Relaxed structures from a DFT study of gaseous GeH2(OMe); name: dihydrido(methoxo)germanium

They can include metastable forms and fragments. An ion may have rearranged or come apart. Learned potentials proposed many of the starting structures.

The neutral form of GeH2(OMe) (1 C, 1 Ge, 5 H and 1 O atoms, doublet), relaxed in ωB97X-D3(BJ):
8
pbc="F F F"
Ge -0.556 0.455 1.426
H -1.219 -0.95 1.435
H -1.574 1.585 1.691
C 0.697 -0.262 -0.929
O 0.011 0.763 -0.234
H 0.73 0.012 -1.986
H 0.187 -1.23 -0.837
H 1.725 -0.372 -0.566

The cation of GeH2(OMe) (1 C, 1 Ge, 5 H and 1 O atoms, charge +1, singlet), relaxed in ωB97X-D3(BJ):
8
pbc="F F F"
Ge -1.097 0.765 0.803
H -1.896 -0.503 1.051
H -1.406 2.175 1.25
C 0.906 -0.564 -0.651
O 0.332 0.647 -0.082
H 0.988 -0.401 -1.723
H 0.282 -1.436 -0.441
H 1.892 -0.684 -0.208

The anion of GeH2(OMe) (1 C, 1 Ge, 5 H and 1 O atoms, charge -1, singlet), relaxed in ωB97X-D3(BJ):
8
pbc="F F F"
Ge -0.993 -0.411 -1.501
H -1.642 -1.223 -0.248
H -1.531 1.011 -0.921
C 0.833 0.135 0.567
O 0.737 -0.274 -0.755
H 1.892 0.172 0.876
H 0.4 1.139 0.727
H 0.304 -0.549 1.256
